Computed properties of Nb2WSi6 (C222)

This crystal was built from V2WSi6 (C222; itself a constructed crystal) by replacing V by Nb.

The geometry is from r2SCAN (our DFT code, 500 eV cutoff) under symmetry constraints. Values from the hybrid HSE06 (our DFT code) follow a separate relaxation.

Computing times, on virtual CPUs of a shared AMD EPYC server
Method | k-points | One run
r2SCAN (our DFT code) | 9×9×6 | 2.2 min on 1 CPU
r2SCAN+SOC (our DFT code) | 9×9×6 | 2.4 min on 2 CPUs
HSE06 (our DFT code) | 9×9×6 | 87 s on 8 CPUs
PBEsol+DMFT (w2dynamics) | 8×8×6 | not given
One run is the wall time to compute the 9-atom cell from scratch, at fixed geometry with those k-points, plus any analysis of its bands, orbitals and charges, which differs between methods. DMFT's k-points and times are for primitive cells, which can have fewer atoms, and one run covers its bands and all the iterations of its loop.

The resistivity is only the part that phonons cause in a perfect, ordered crystal, by the Boltzmann equation with harmonic phonons and no thermal expansion. In tests, half of 74 compounds measured 1.1 to 2 times r2SCAN's value, or 1.2 to 2.1 times PBEsol's, in part from their defects. A quarter measured more, carbides often several times as much, and a few about a third less than was computed. Spin-orbit coupling is left out, and can matter with W: in tests with Ta, W, Re, Ir and Pt, leaving it out put the resistivity 4 to 36% low. The mean over directions is the inverse of the mean conductivity, and is near a polycrystal's value. HSE06 tends to make a metal's bands too wide and its moments too large, so a GGA is often nearer to measurement.

Method | Formation energy (eV/atom) | Volume per atom (Å³) | Resistivity from phonons at 300 K (mean over directions), in μΩ cm
r2SCAN | −0.440 | 14.12 | 44.3
HSE06 | −0.519 | 14.02 | n/a

It has no band gap in r2SCAN, and the states at the Fermi level are mainly Nb d and W d. It has none in HSE06 either. Local-orbital optB88-vdW in the program CP2K disagrees on the formation energy, giving −0.268 eV/atom. Dynamical mean-field theory (PBEsol+DMFT in w2dynamics; U = 3 eV and J = 0.48 eV on Nb d) describes the paramagnet at 600 K. Such results depend on U and J. The paramagnet is a Fermi liquid. It has a mass enhancement of 1.0 and no large unscreened d moment.

At 0 K, r2SCAN finds no imaginary vibration in a supercell of 162 atoms.

The crystal is orthorhombic (C222). Its primitive cell in POSCAR format:
Nb2WSi6
1.0
2.3582 -4.1201 0
2.3582 4.1201 0
0 0 6.5389
Si Nb W
6 2 1
Direct
0.6605 0.3395 0
0.3395 0.6605 0
0.8182 0.6611 0.3314
0.1818 0.3389 0.3314
0.6611 0.8182 0.6686
0.3389 0.1818 0.6686
0 0.5 0.6667
0.5 0 0.3333
0 0 0